Relaxed structures from a DFT study of a regular Al-O bond near the interface of amorphous Al2O3 on amorphous InGaZnO4

They can include metastable forms and reference structures, such as a clean host or a free molecule. Learned potentials proposed many of the starting structures, and made any amorphous part.

A reaction's end (Al52Ga20H2In20O158Zn20), relaxed in r2SCAN:
272
Lattice="11 0 0 0 11 0 0 0 25.6374" pbc="T T T"
O 7.581 9.48 0.223
O 0.288 9.916 0.242
Ga 8.303 3.754 0.316
In 2.575 3.948 0.492
Zn 6.947 0.251 0.676
Zn 3.557 0.539 0.682
O 5.716 7.184 0.665
Ga 5.697 5.298 1.082
O 8.971 5.329 1.103
In 3.584 7.51 1.078
O 1.395 7.717 1.135
In 9.418 9.087 1.055
O 5.85 3.225 1.175
In 10.951 6.143 1.176
O 3.842 5.384 1.311
O 3.085 2.204 1.638
O 9.086 2.662 1.61
Zn 10.99 2.891 1.642
O 3.352 9.804 1.586
O 0.411 0.969 1.744
Zn 1.475 9.639 1.845
O 0.931 4.469 2.185
O 5.826 0.282 2.343
O 9.646 7.542 2.541
O 8.804 10.595 2.467
Ga 5.806 2.112 2.574
O 6.396 5.546 2.871
Zn 8.45 5.809 2.965
Ga 10.376 0.299 3.094
O 4.301 7.69 3.089
Ga 2.845 2.024 3.434
Zn 8.857 2.873 3.513
O 0.407 9.724 3.499
In 4.284 9.873 3.48
O 1.054 6.715 3.709
O 7.168 2.078 3.821
O 4.598 2.676 3.889
Zn 4.991 4.687 3.984
Ga 1.338 4.87 3.974
Ga 10.736 7.98 3.979
O 2.909 0.351 4.133
In 7.387 10.912 4.132
O 9.351 4.546 4.268
Zn 2.876 7.117 4.274
In 6.035 7.313 4.297
O 1.636 3.001 4.368
O 6.037 9.378 4.45
O 10.108 1.464 4.492
O 3.205 5.185 4.564
O 7.93 6.888 5.011
Zn 1.614 10.193 5.034
O 2.968 8.835 5.122
Ga 5.709 2.41 5.506
O 6.171 4.216 5.537
O 8.77 10.058 5.488
Zn 0.112 2.953 5.662
O 10.651 8.118 5.779
O 6.576 0.876 5.934
O 0.842 4.902 5.895
In 8.271 4.979 5.975
O 5.057 6.819 6.128
In 2.783 4.036 6.376
In 9.768 0.543 6.499
O 4.13 2.314 6.582
In 8.665 8.233 6.607
Zn 0.281 6.525 6.741
O 0.827 10.745 6.723
In 3.877 8.291 6.935
O 9.704 2.63 7.027
Zn 2.718 0.926 7.113
O 1.477 2.52 7.177
O 4.13 10.396 7.312
Zn 5.636 5.39 7.385
O 9.399 6.29 7.396
O 1.749 7.675 7.588
In 6.342 10.816 7.669
O 7.413 4.43 7.808
O 7.016 8.803 7.791
Ga 0.804 9.278 7.878
O 3.982 4.502 8.019
O 8.424 0.404 8.151
In 8.077 2.55 8.521
Ga 4.406 2.71 8.539
O 6.068 1.867 8.632
O 10.106 9.028 8.601
In 0.236 3.043 8.805
Zn 8.521 5.512 9.038
O 4.18 8.319 9.048
O 3.313 1.173 9.128
Ga 3.858 10.217 9.218
O 5.908 6.103 9.281
O 1.94 9.759 9.329
O 10.927 1.103 9.523
Zn 2.255 7.588 9.561
O 9.431 3.805 9.652
In 6.291 8.142 9.655
O 5.679 10.387 9.812
O 1.697 3.858 10.016
In 9.34 10.916 10.003
Zn 1.617 0.497 10.114
Ga 9.994 7.874 10.111
O 8.297 7.08 10.211
O 0.513 6.903 10.322
O 4.56 3.4 10.36
Ga 4.689 5.267 10.36
Zn 6.097 1.27 10.55
O 8.052 1.505 10.589
O 3.196 6.397 10.767
Ga 2.908 2.949 11.166
O 9.773 9.344 11.287
In 1.263 5.312 11.598
O 2.169 1.364 11.699
In 9.185 2.845 11.73
O 3.364 9.36 11.816
O 5.421 5.926 12.031
Zn 7.469 6.29 11.965
Ga 4.207 7.508 11.975
O 5.871 8.486 11.955
O 5.207 1.227 12.232
H 9.735 5.813 12.204
H 10.062 6.484 12.231
O 10.916 3.756 12.272
O 8.061 4.52 12.372
Zn 4.98 10.332 12.371
O 2.893 4.187 12.491
O 10.121 1.077 12.744
Ga 0.942 1.246 13.05
Ga 9.783 8.917 13.089
O 8.257 7.771 13.211
Ga 2.282 9.115 13.32
Zn 4.348 4.875 13.449
O 0.541 8.242 13.395
O 3.253 7.364 13.516
Ga 5.93 2.026 13.687
O 0.834 5.548 13.722
O 7.789 2.182 13.766
Ga 6.659 8.456 13.768
O 1.507 10.73 13.924
O 5.869 3.827 14.029
Al 0.089 3.999 14.058
Al 7.742 4.061 14.05
O 6.229 10.21 14.059
O 1.004 2.514 14.329
Al 0.698 6.973 14.65
O 9.496 9.928 14.574
In 9.31 1.058 14.776
O 9.45 3.852 14.822
O 7.457 5.585 15.027
O 3.132 9.248 15.101
O 5.734 7.62 15.229
O 4.126 5.705 15.338
Al 3.66 7.524 15.336
O 5.316 1.455 15.38
O 10.211 7.216 15.554
Al 1.954 10.432 15.664
Al 6.18 10.935 15.671
O 3.071 3.411 15.832
Al 5.826 5.699 15.834
O 1.99 6.819 15.802
Al 8.653 6.479 16.028
Al 9.842 8.959 16.028
Al 1.41 2.521 16.084
O 0.664 4.26 16.126
Al 2.447 5.063 16.078
O 7.829 0.301 16.214
O 2.248 0.999 16.313
O 10.527 1.874 16.442
Al 4.596 2.769 16.414
O 8.208 8.234 16.36
O 0.468 9.652 16.379
Al 9.829 3.581 16.655
O 5.744 4.109 16.782
O 5.54 9.756 16.801
Al 6.53 8.226 16.937
O 8.076 2.805 17.221
O 8.928 5.146 17.188
O 3.983 7.669 17.301
O 6.651 6.399 17.369
Al 7.286 4.317 17.621
O 2.729 10.16 17.698
Al 7.906 1.149 17.766
O 4.296 1.939 17.931
O 2.535 5.21 17.856
Al 4.197 9.316 17.853
O 1.535 2.576 18.068
Al 0.981 9.58 18.097
Al 2.635 1.055 18.151
Al 2.74 6.879 18.325
O 10.31 3.508 18.499
O 6.491 0.54 18.646
Al 1.156 4.311 18.622
O 1.381 7.948 18.577
O 10.197 9.094 18.59
Al 10.887 1.794 18.663
O 6.762 8.51 18.717
O 0.873 0.208 18.84
O 9.326 0.814 18.757
O 0.117 5.749 18.884
Al 7.211 6.791 19.146
Al 9.46 5.044 19.218
O 7.474 4.736 19.331
O 8.946 6.83 19.343
Al 10.699 7.437 19.287
Al 5.122 1.518 19.472
O 4.56 9.35 19.636
Al 9.481 10.306 19.668
Al 6.388 9.975 19.794
O 3.34 0.891 19.892
O 3.466 6.745 19.943
O 1.876 4.25 20.339
O 5.957 6.391 20.348
O 0.446 1.92 20.461
O 5.994 2.804 20.457
O 7.994 10.188 20.524
Al 0.977 0.203 20.729
Al 4.85 7.765 20.742
Al 6.16 4.626 20.784
O 5.571 0.356 20.881
O 9.78 4.705 20.949
O 2.07 9.761 20.857
O 0.111 7.473 21.015
Al 3.762 10.475 20.952
Al 2.955 5.477 21.05
O 10.445 10.379 21.098
Al 1.306 3.008 21.478
O 6.206 8.778 21.465
O 4.383 4.577 21.631
Al 6.601 1.659 21.821
Al 0.067 5.78 21.821
Al 1.67 8.173 21.777
O 3.622 8.245 22.011
Al 7.594 9.616 22.146
O 1.838 6.281 22.16
O 8.27 2.34 22.255
O 7.194 4.857 22.302
Al 8.875 4.193 22.392
O 1.007 0.471 22.546
O 2.701 2.459 22.498
O 0.452 3.983 22.646
O 3.873 10.934 22.765
Al 4.15 3.377 22.915
Al 10.613 10.244 22.883
O 6.988 0.102 23.016
O 9.064 9.078 23
O 5.617 2.405 23.129
O 9.794 5.937 23.099
Al 2.478 0.861 23.313
O 0.771 8.858 23.282
O 5.032 6.434 23.613
Al 4.152 7.904 23.637
Al 6.587 5.757 23.713
Al 5.353 10.825 23.749
Al 9.286 7.462 23.768
Al 8.709 1.724 23.877
O 10.003 0.533 24.197
O 9.318 3.542 24.209
O 7.587 7.162 24.198
Al 0.102 3.943 24.337
O 5.366 9.119 24.257
O 4.063 3.48 24.684
O 2.835 8.044 24.768
O 2.155 0.542 24.974
Al 5.718 2.648 25.022
Al 1.052 8.394 25.017
O 6.701 4.605 25.099
O 5.2 0.813 25.231
O 7.507 1.952 25.185
O 0.996 5.157 25.222
O 10.272 7.665 25.236
Al 6.566 8.219 25.207
O 0.59 2.583 25.349
Al 0.449 0.748 25.509

A reaction's end (Al52Ga20H2In20O158Zn20), relaxed in r2SCAN:
272
Lattice="11 0 0 0 11 0 0 0 25.6374" pbc="T T T"
O 7.579 9.48 0.223
O 0.28 9.912 0.242
Ga 8.302 3.759 0.323
In 2.576 3.946 0.499
Zn 6.938 0.25 0.671
Zn 3.55 0.535 0.676
O 5.714 7.194 0.675
Ga 5.697 5.304 1.083
O 8.971 5.332 1.112
In 3.58 7.513 1.079
O 1.391 7.714 1.132
In 9.413 9.081 1.058
O 5.852 3.225 1.181
In 10.952 6.138 1.167
O 3.842 5.387 1.316
O 3.088 2.195 1.644
O 9.086 2.664 1.617
Zn 10.991 2.888 1.645
O 3.345 9.808 1.597
O 0.408 0.963 1.746
Zn 1.467 9.632 1.843
O 0.936 4.469 2.182
O 5.83 0.278 2.349
O 9.651 7.539 2.546
O 8.807 10.584 2.481
Ga 5.806 2.108 2.576
O 6.396 5.548 2.876
Zn 8.454 5.807 2.974
Ga 10.38 0.293 3.102
O 4.298 7.691 3.095
Ga 2.852 2.014 3.441
Zn 8.859 2.865 3.52
O 0.412 9.718 3.508
In 4.279 9.869 3.49
O 1.056 6.705 3.723
O 7.165 2.076 3.831
O 4.604 2.671 3.898
Zn 4.997 4.681 3.988
Ga 1.341 4.859 3.98
Ga 10.741 7.973 3.986
In 7.391 10.906 4.139
O 2.916 0.35 4.169
O 9.361 4.538 4.273
Zn 2.88 7.105 4.279
In 6.037 7.312 4.299
O 1.627 2.991 4.353
O 10.102 1.449 4.506
O 6.035 9.377 4.46
O 3.21 5.171 4.574
O 7.932 6.878 5.014
O 2.96 8.819 5.139
Zn 1.609 10.179 5.05
Ga 5.734 2.408 5.508
O 6.186 4.219 5.544
O 8.761 10.045 5.51
Zn 0.129 2.926 5.661
O 10.655 8.109 5.789
O 0.857 4.886 5.912
O 6.614 0.883 5.955
In 8.288 4.971 5.982
O 5.057 6.809 6.127
In 2.803 4.036 6.396
In 9.765 0.524 6.52
O 4.159 2.323 6.592
In 8.666 8.214 6.614
Zn 0.292 6.515 6.747
O 0.815 10.725 6.736
In 3.873 8.272 6.946
O 9.731 2.612 7.047
Zn 2.762 0.915 7.085
O 1.508 2.494 7.163
O 4.154 10.383 7.294
Zn 5.661 5.38 7.373
O 9.409 6.28 7.401
O 1.737 7.658 7.629
In 6.378 10.804 7.677
O 7.439 4.415 7.818
O 7.035 8.786 7.81
Ga 0.795 9.269 7.9
O 4.011 4.496 8.048
O 8.448 0.394 8.195
In 8.09 2.541 8.545
Ga 4.423 2.697 8.56
O 6.082 1.859 8.655
O 10.121 9.023 8.672
In 0.246 3.003 8.781
Zn 8.541 5.515 9.049
O 3.338 1.154 9.118
O 4.192 8.314 9.055
Ga 3.883 10.216 9.194
O 5.948 6.109 9.26
O 1.962 9.752 9.326
O 10.949 1.085 9.538
Zn 2.259 7.635 9.605
O 9.466 3.804 9.665
In 6.305 8.144 9.682
O 5.7 10.374 9.797
O 1.734 3.788 9.992
Zn 1.652 0.495 10.1
In 9.359 10.932 10.077
Ga 9.996 7.909 10.206
Ga 4.719 5.264 10.316
O 8.332 7.061 10.257
O 4.567 3.399 10.393
O 0.506 6.927 10.445
Zn 6.112 1.228 10.57
O 8.055 1.528 10.607
O 3.199 6.358 10.729
Ga 2.941 2.934 11.218
O 9.81 9.375 11.382
In 1.302 5.257 11.481
O 2.188 1.349 11.698
In 9.199 2.874 11.744
O 3.287 9.288 11.833
O 5.434 5.916 11.999
Zn 7.516 6.291 12.006
Ga 4.199 7.483 11.961
O 5.828 8.496 11.953
O 5.15 1.185 12.215
O 10.957 3.759 12.3
O 8.142 4.555 12.431
Zn 4.877 10.301 12.41
O 2.829 4.193 12.547
O 10.101 1.065 12.715
Ga 0.924 1.184 13.005
O 8.221 7.84 13.157
Ga 9.743 8.976 13.218
H 10.66 5.877 13.267
Ga 2.198 8.978 13.342
Zn 4.359 4.889 13.428
O 3.241 7.281 13.489
O 0.543 5.667 13.632
O 0.428 8.203 13.598
Ga 5.901 1.978 13.665
O 7.753 2.139 13.726
Ga 6.626 8.454 13.784
O 1.501 10.673 13.852
O 5.844 3.782 13.96
Al 0.095 3.908 14.114
Al 7.71 4.026 14.067
O 6.197 10.21 14.061
O 1 2.412 14.322
H 9.626 6.304 14.452
O 9.514 9.955 14.736
In 9.298 1.077 14.786
O 9.432 3.662 14.827
Al 0.443 6.985 14.934
O 7.42 5.502 15.092
O 3.087 9.198 15.086
O 5.691 7.59 15.209
O 4.127 5.669 15.34
Al 3.631 7.481 15.313
O 5.311 1.433 15.377
Al 1.951 10.458 15.583
O 1.976 6.716 15.694
Al 6.181 10.921 15.68
O 3.084 3.379 15.823
O 0.696 4.27 15.934
Al 5.813 5.697 15.856
Al 8.828 6.485 15.886
Al 1.433 2.494 16.075
Al 2.489 5.028 16.074
O 7.815 0.325 16.24
O 8.162 8.201 16.215
O 2.304 0.986 16.295
O 10.418 7.379 16.296
Al 4.61 2.748 16.409
Al 9.832 9.069 16.356
O 0.517 9.802 16.398
O 10.562 1.874 16.505
Al 9.769 3.541 16.67
O 5.733 4.087 16.776
O 5.547 9.719 16.785
Al 6.549 8.187 16.904
O 8.942 5.151 17.15
O 8.065 2.827 17.24
O 3.912 7.66 17.281
O 6.562 6.383 17.41
Al 7.282 4.38 17.579
Al 7.88 1.176 17.785
O 2.497 5.207 17.844
O 2.798 10.197 17.767
O 4.313 1.946 17.939
Al 4.221 9.286 17.852
O 1.56 2.591 18.038
Al 2.672 1.064 18.145
Al 1.065 9.639 18.064
Al 2.699 6.878 18.33
O 10.115 9.165 18.431
O 10.342 3.534 18.473
Al 10.894 1.798 18.607
O 1.358 7.991 18.551
O 6.479 0.539 18.652
Al 1.167 4.298 18.675
O 6.783 8.52 18.69
O 0.876 0.226 18.835
O 9.313 0.852 18.761
O 0.15 5.752 18.929
Al 7.202 6.792 19.128
Al 9.461 5.067 19.175
Al 10.681 7.46 19.182
O 7.478 4.758 19.309
O 8.948 6.852 19.282
Al 5.127 1.531 19.484
O 4.576 9.339 19.642
Al 9.475 10.333 19.638
Al 6.394 9.971 19.784
O 3.342 0.924 19.91
O 3.45 6.743 19.934
O 0.445 1.937 20.432
O 1.903 4.226 20.355
O 5.959 6.402 20.354
O 6.004 2.815 20.465
O 7.999 10.192 20.514
Al 0.984 0.222 20.707
Al 4.846 7.768 20.745
Al 6.176 4.637 20.78
O 2.083 9.779 20.847
O 5.574 0.361 20.886
O 9.756 4.731 20.913
O 0.086 7.536 20.94
Al 3.771 10.495 20.942
Al 2.949 5.483 21.057
O 10.459 10.369 21.058
Al 1.288 3.001 21.489
O 6.209 8.782 21.468
O 4.382 4.592 21.645
Al 0.018 5.839 21.741
Al 1.65 8.19 21.742
Al 6.608 1.669 21.829
O 3.608 8.223 22.01
O 1.783 6.293 22.114
Al 7.592 9.627 22.138
O 8.279 2.348 22.26
O 7.203 4.86 22.303
Al 8.9 4.206 22.384
O 0.998 0.488 22.524
O 2.686 2.475 22.522
O 0.382 3.958 22.628
O 3.868 10.938 22.761
Al 4.147 3.383 22.922
Al 10.61 10.251 22.856
O 6.986 0.109 23.014
O 9.064 9.094 22.99
O 5.615 2.409 23.133
O 9.784 5.969 23.056
Al 2.469 0.861 23.307
O 0.765 8.865 23.265
O 5.036 6.443 23.631
Al 4.146 7.909 23.637
Al 6.591 5.759 23.712
Al 5.349 10.832 23.744
Al 9.281 7.477 23.758
Al 8.715 1.739 23.883
O 10.006 0.54 24.189
O 9.312 3.56 24.227
O 7.587 7.169 24.199
Al 0.104 3.935 24.332
O 5.359 9.127 24.257
O 4.066 3.485 24.692
O 2.828 8.048 24.768
O 2.146 0.531 24.967
Al 5.718 2.651 25.026
Al 1.045 8.397 25.006
O 6.7 4.612 25.107
O 5.197 0.815 25.232
O 7.506 1.954 25.188
O 1 5.151 25.212
O 10.27 7.664 25.227
Al 6.559 8.221 25.204
O 0.59 2.579 25.352
Al 0.443 0.744 25.507

A reaction's end (Al52Ga20H2In20O158Zn20), relaxed in HSE06:
272
Lattice="11 0 0 0 11 0 0 0 25.6374" pbc="T T T"
O 7.576 9.462 0.235
O 0.263 9.904 0.245
Ga 8.303 3.752 0.32
In 2.584 3.951 0.501
Zn 6.911 0.226 0.666
Zn 3.542 0.546 0.685
O 5.7 7.192 0.657
Ga 5.686 5.308 1.084
O 8.98 5.324 1.097
In 3.578 7.517 1.075
O 1.389 7.706 1.128
In 9.406 9.07 1.063
O 5.837 3.221 1.185
In 10.953 6.13 1.167
O 3.834 5.397 1.296
O 3.056 2.211 1.649
O 9.08 2.681 1.628
Zn 10.989 2.881 1.632
O 3.339 9.805 1.593
O 0.388 0.952 1.74
Zn 1.461 9.639 1.836
O 0.917 4.468 2.201
O 5.81 0.284 2.333
O 9.656 7.529 2.535
O 8.808 10.558 2.498
Ga 5.814 2.104 2.579
O 6.378 5.563 2.873
Zn 8.441 5.795 2.952
Ga 10.372 0.285 3.101
O 4.294 7.697 3.083
Ga 2.849 2.019 3.447
Zn 8.854 2.854 3.536
O 0.412 9.717 3.504
In 4.274 9.874 3.472
O 1.068 6.711 3.721
O 7.166 2.044 3.829
O 4.605 2.661 3.893
Zn 5 4.67 3.998
Ga 1.354 4.868 3.982
Ga 10.748 7.97 3.965
O 2.907 0.343 4.13
In 7.384 10.902 4.144
O 9.298 4.544 4.283
Zn 2.885 7.112 4.279
In 6.013 7.325 4.301
O 1.649 3.001 4.386
O 6.03 9.381 4.414
O 10.118 1.45 4.5
O 3.214 5.176 4.578
O 7.89 6.899 5.024
Zn 1.616 10.178 5.044
O 2.977 8.829 5.135
Ga 5.702 2.397 5.519
O 6.17 4.198 5.545
O 8.748 10.069 5.52
Zn 0.125 2.958 5.691
O 10.622 8.109 5.758
O 6.568 0.867 5.949
O 0.855 4.907 5.898
In 8.236 5.005 5.974
O 5.056 6.838 6.139
In 2.786 4.029 6.383
In 9.77 0.536 6.505
O 4.135 2.314 6.598
In 8.649 8.228 6.586
Zn 0.276 6.539 6.734
O 0.824 10.737 6.736
In 3.869 8.299 6.943
Zn 2.733 0.939 7.138
O 9.729 2.596 7.055
O 1.488 2.535 7.207
O 4.15 10.396 7.312
Zn 5.626 5.399 7.409
O 9.388 6.306 7.384
O 1.738 7.698 7.61
In 6.371 10.819 7.684
O 7.426 4.434 7.808
O 7.048 8.813 7.814
Ga 0.82 9.305 7.927
O 3.982 4.491 8.01
O 8.44 0.417 8.169
In 8.091 2.556 8.53
Ga 4.422 2.718 8.561
O 6.088 1.882 8.663
O 10.136 9.057 8.664
In 0.245 3.018 8.835
Zn 8.551 5.514 9.032
O 4.195 8.327 9.041
O 3.337 1.173 9.14
Ga 3.886 10.225 9.201
O 5.903 6.108 9.308
O 1.978 9.773 9.354
O 10.964 1.095 9.578
Zn 2.263 7.596 9.582
O 9.439 3.792 9.655
In 6.292 8.139 9.652
O 5.699 10.38 9.801
O 1.67 3.875 10.047
In 9.369 10.914 10.002
Zn 1.662 0.5 10.166
O 8.311 7.075 10.225
Ga 9.997 7.89 10.157
O 4.534 3.428 10.373
Ga 4.696 5.286 10.407
O 0.517 6.923 10.376
Zn 6.143 1.238 10.57
O 8.095 1.494 10.611
O 3.214 6.427 10.793
Ga 2.891 2.987 11.188
O 9.757 9.359 11.326
In 1.251 5.33 11.63
O 2.177 1.4 11.744
In 9.193 2.844 11.76
O 3.36 9.365 11.884
Zn 7.484 6.283 11.987
Ga 4.208 7.524 12.015
O 5.867 8.493 11.979
O 5.429 5.938 12.063
H 9.745 5.794 12.235
O 5.258 1.221 12.257
O 10.903 3.78 12.295
H 10.035 6.481 12.271
O 8.062 4.504 12.402
Zn 4.968 10.34 12.433
O 2.892 4.233 12.499
O 10.139 1.115 12.817
Ga 0.962 1.26 13.105
Ga 9.775 8.919 13.125
O 8.251 7.777 13.236
O 0.533 8.248 13.447
Ga 2.274 9.108 13.375
Zn 4.352 4.887 13.479
O 3.259 7.362 13.557
Ga 5.941 2.031 13.723
O 7.794 2.187 13.819
O 0.819 5.557 13.754
Ga 6.652 8.453 13.793
O 1.515 10.736 13.967
O 5.871 3.829 14.058
Al 0.082 4.007 14.076
Al 7.748 4.06 14.083
O 6.22 10.201 14.102
O 1.03 2.551 14.359
O 9.49 9.931 14.609
Al 0.687 6.97 14.694
In 9.305 1.056 14.814
O 9.457 3.87 14.855
O 7.458 5.579 15.063
O 3.115 9.237 15.144
O 5.737 7.613 15.257
O 5.314 1.455 15.407
O 4.126 5.702 15.377
Al 3.654 7.516 15.371
O 10.2 7.215 15.594
Al 1.948 10.43 15.709
Al 6.177 10.936 15.706
O 1.986 6.807 15.835
O 3.073 3.411 15.875
Al 5.827 5.689 15.862
Al 1.407 2.528 16.118
Al 2.449 5.059 16.119
Al 8.64 6.479 16.072
Al 9.836 8.954 16.055
O 7.822 0.308 16.244
O 0.67 4.263 16.189
O 2.237 1.001 16.344
O 10.521 1.88 16.45
Al 4.596 2.766 16.447
O 8.203 8.235 16.394
O 0.458 9.648 16.411
Al 9.834 3.583 16.682
O 5.747 4.103 16.811
O 5.536 9.752 16.829
Al 6.519 8.218 16.96
O 8.927 5.142 17.222
O 8.079 2.806 17.253
O 3.978 7.667 17.328
O 6.657 6.391 17.389
Al 7.288 4.316 17.645
O 2.719 10.158 17.716
Al 7.904 1.153 17.794
O 2.535 5.212 17.893
Al 4.189 9.315 17.872
O 4.291 1.93 17.957
O 1.529 2.571 18.099
Al 0.973 9.575 18.126
Al 2.628 1.053 18.176
Al 2.734 6.88 18.35
O 10.31 3.506 18.525
Al 1.143 4.312 18.632
O 1.376 7.946 18.605
O 10.194 9.089 18.616
O 6.49 0.54 18.67
Al 10.888 1.795 18.693
O 6.74 8.495 18.74
O 9.329 0.813 18.773
O 0.867 0.205 18.865
O 0.109 5.748 18.907
Al 9.455 5.045 19.236
Al 7.205 6.782 19.169
Al 10.691 7.434 19.309
O 7.463 4.737 19.354
O 8.939 6.827 19.361
Al 5.117 1.508 19.494
O 4.55 9.351 19.652
Al 9.48 10.307 19.683
Al 6.38 9.969 19.813
O 3.338 0.88 19.91
O 3.467 6.744 19.963
O 1.867 4.252 20.355
O 5.954 6.388 20.373
O 0.447 1.914 20.484
O 5.982 2.803 20.475
O 7.99 10.18 20.529
Al 0.969 0.198 20.751
Al 6.152 4.623 20.806
Al 4.848 7.765 20.754
O 5.569 0.354 20.901
O 2.058 9.756 20.874
O 9.771 4.702 20.965
O 0.102 7.468 21.034
Al 3.75 10.463 20.967
Al 2.949 5.476 21.064
O 10.434 10.381 21.116
Al 1.303 3.011 21.489
O 6.2 8.786 21.471
O 4.372 4.572 21.652
Al 6.596 1.663 21.832
Al 0.061 5.774 21.83
Al 1.659 8.168 21.79
O 3.617 8.253 22.019
O 1.832 6.283 22.167
Al 7.589 9.62 22.151
O 8.258 2.345 22.266
O 7.183 4.853 22.322
Al 8.867 4.198 22.409
O 2.688 2.455 22.516
O 0.996 0.462 22.562
O 0.448 3.985 22.654
O 3.861 10.936 22.772
Al 4.142 3.364 22.926
Al 10.602 10.238 22.896
O 6.991 0.107 23.023
O 9.053 9.073 23.007
O 5.606 2.392 23.142
O 9.787 5.933 23.107
Al 2.464 0.854 23.324
O 0.758 8.851 23.291
O 5.036 6.456 23.619
Al 4.149 7.919 23.644
Al 6.579 5.759 23.727
Al 5.348 10.839 23.739
Al 9.283 7.459 23.772
Al 8.695 1.722 23.881
O 9.985 0.527 24.198
O 9.311 3.54 24.214
O 7.585 7.16 24.203
Al 0.097 3.925 24.342
O 5.366 9.134 24.255
O 4.06 3.476 24.692
O 2.831 8.051 24.775
O 2.138 0.531 24.981
Al 5.713 2.645 25.034
Al 1.042 8.39 25.023
O 6.693 4.613 25.119
O 5.191 0.811 25.231
O 7.5 1.957 25.192
O 0.998 5.121 25.239
O 10.266 7.657 25.24
Al 6.557 8.216 25.199
O 0.566 2.561 25.346
Al 0.43 0.736 25.508
